Relaxed structures from a DFT study of these cases:
- an inhibitor layer of butanethiol (bound by BuSH + NH2* → C4H9S* + NH3) on α-cristobalite SiO2(101) with 4.9 NH2 per nm²
- a full inhibitor layer of butanethiol (bound by BuSH + NH2* → C4H9S* + NH3) on α-cristobalite SiO2(101) with 4.9 NH2 per nm²

They can include metastable forms and reference structures, such as a clean host or a free molecule. Learned potentials proposed many of the starting structures, and made any amorphous part.

A slab (C28H73NO56S7Si32), relaxed in r2SCAN+rVV10 with the first 40 atoms held:
197
Lattice="12.8567 0 0 -2.0524 12.6918 0 0 0 30" pbc="T T F"
H 7.08 2.814 6
H 3.353 5.987 6
H -0.375 9.16 6
H 8.755 12.333 6
H 1.73 0.184 6.474
H 10.859 3.357 6.474
H 7.132 6.53 6.474
H 3.405 9.703 6.474
O 5.86 1.102 7.332
O 2.133 4.275 7.332
O 11.262 7.448 7.332
O 7.535 10.621 7.332
Si 6.589 2.542 7.355
Si 2.862 5.715 7.355
Si -0.866 8.888 7.355
Si 8.264 12.061 7.355
Si 2.254 0.295 7.843
O 9.267 0.518 7.774
Si 11.383 3.467 7.843
O 5.539 3.691 7.774
Si 7.656 6.64 7.843
O 1.812 6.864 7.774
Si 3.929 9.813 7.843
O 10.941 10.037 7.774
O 0 2.816 7.898
O 9.129 5.989 7.898
O 5.402 9.162 7.898
O 1.675 12.335 7.898
Si 5.232 0.017 8.345
O 2.383 1.84 8.29
Si 1.505 3.19 8.345
O 11.512 5.013 8.29
Si 10.634 6.363 8.345
O 7.785 8.186 8.29
Si 6.907 9.536 8.345
O 4.058 11.358 8.29
O 7.806 2.577 8.414
O 4.078 5.75 8.414
O 0.351 8.923 8.414
O 9.481 12.096 8.414
Si 9.103 1.72 8.84
Si 5.377 4.892 8.842
Si 1.649 8.065 8.844
Si 10.779 11.239 8.841
O 10.407 2.674 8.865
O 6.68 5.849 8.864
O 2.952 9.022 8.863
O -0.775 12.194 8.864
O 5.24 0.651 9.835
O 1.541 3.816 9.83
O 10.673 6.972 9.841
O 6.946 10.163 9.833
O 8.9 1.12 10.323
O 5.198 4.284 10.324
O 1.459 7.467 10.328
O 10.583 10.649 10.328
Si 0.989 3.65 11.334
Si 6.405 9.981 11.341
Si 4.719 0.471 11.353
O 0.193 2.247 11.436
Si 10.144 6.808 11.355
O 5.6 8.586 11.425
O 1.878 11.758 11.449
O 9.329 5.416 11.472
O -0.003 4.868 11.678
O 9.157 8.039 11.691
O 5.419 11.204 11.701
O 11.022 0.632 11.827
Si 9.561 1.317 11.782
O 3.73 1.679 11.762
Si 5.836 4.501 11.792
Si 2.105 7.665 11.797
O -0.164 10.168 11.848
Si -1.621 10.856 11.791
O 7.295 3.812 11.887
O 3.572 6.99 11.856
O 9.723 2.887 12.141
O 5.999 6.074 12.13
O 2.253 9.238 12.152
O -1.463 12.427 12.153
O 5.972 0.521 12.376
Si 12.506 1.038 12.354
O 2.22 3.705 12.38
Si 8.796 4.193 12.376
O 11.363 6.853 12.412
Si 5.066 7.379 12.357
O 7.634 10.021 12.392
Si 1.329 10.55 12.37
Si -0.181 5.997 12.841
Si 8.953 9.184 12.823
Si 5.219 12.36 12.824
O 8.588 0.616 12.865
Si 3.523 2.87 12.851
O 4.845 3.812 12.863
O 1.135 6.945 12.865
O 10.25 10.156 12.864
S 12.512 1.643 14.383
S 8.894 4.757 14.42
N -0.414 5.418 14.414
S 5.158 7.983 14.379
S 1.366 11.143 14.398
H 11.533 5.023 14.62
H 6.104 5.772 14.645
H 2.458 9.002 14.644
H -1.4 12.153 14.644
H 9.697 2.484 14.669
H 10.978 7.729 14.714
H 5.457 1.46 14.798
S 3.161 2.255 14.83
H 0.32 4.875 14.846
S 8.651 8.426 14.762
H 7.206 10.961 14.775
S 4.868 11.631 14.765
C 12.775 0.02 15.223
C 5.395 6.363 15.225
H 0.769 8.92 15.18
C 1.683 9.517 15.21
H 9.779 12.16 15.226
H 8.049 2.658 15.307
C 9.038 3.122 15.258
H 4.437 5.837 15.258
C 10.379 8.343 15.386
H 10.79 9.354 15.402
C 6.575 11.547 15.444
C 4.877 2.095 15.468
H 5.327 3.089 15.495
H 6.972 12.562 15.508
H 6.909 7.119 16.534
C 0.446 0.231 16.633
H 1.359 0.831 16.584
C 9.621 3.332 16.646
H 10.578 3.862 16.559
C 5.951 6.596 16.62
H 3.267 7.9 16.649
C 2.161 9.731 16.636
H 3.038 10.388 16.623
H 6.77 4.622 16.73
H 9.915 6.729 16.721
H -0.473 7.062 16.691
H 6.13 9.863 16.69
H -0.613 11.029 16.65
H 4.407 0.459 16.768
H 6.871 0.895 16.813
H 10.51 1.39 16.752
C 10.355 7.732 16.777
H 8.574 10.368 16.824
C 6.503 10.887 16.811
C 4.817 1.473 16.853
H 12.582 0.792 17.238
H 8.963 3.975 17.242
H 5.286 7.246 17.198
H 1.393 10.237 17.232
H 1.659 7.748 17.322
C 2.535 8.403 17.288
C -1.3 11.584 17.298
H 8.901 1.465 17.441
C 9.848 2.008 17.367
C 6.157 5.279 17.358
C -1.103 7.642 17.373
H 9.706 8.324 17.435
H -0.668 8.647 17.424
H 10.643 10.985 17.361
H 5.779 11.414 17.445
C 6.194 1.411 17.501
H 4.129 2.042 17.49
H 5.193 4.771 17.485
C 7.862 10.852 17.499
H 6.587 2.427 17.624
H 8.222 11.876 17.654
H 7.807 5.946 18.592
H 0.246 12.305 18.637
H 11.402 2.718 18.704
C 6.828 5.472 18.711
H 11.352 5.992 18.72
C 3.106 8.589 18.687
H 7.496 9.075 18.681
H 4.011 9.202 18.658
C -0.692 11.744 18.684
H 3.765 12.36 18.73
C 6.179 0.694 18.844
C 10.443 2.195 18.755
C -1.101 7.008 18.757
C 7.819 10.109 18.827
H 3.364 7.633 19.147
H -0.48 10.776 19.143
H 6.976 4.522 19.228
H -0.093 6.952 19.173
H 7.176 0.651 19.288
H 10.61 1.237 19.252
H 2.388 9.091 19.342
H 8.799 10.09 19.309
H -1.369 12.287 19.349
H 9.777 2.787 19.388
H 6.228 6.115 19.359
H 11.138 7.583 19.452
H 7.116 10.58 19.519
H 5.519 1.199 19.554
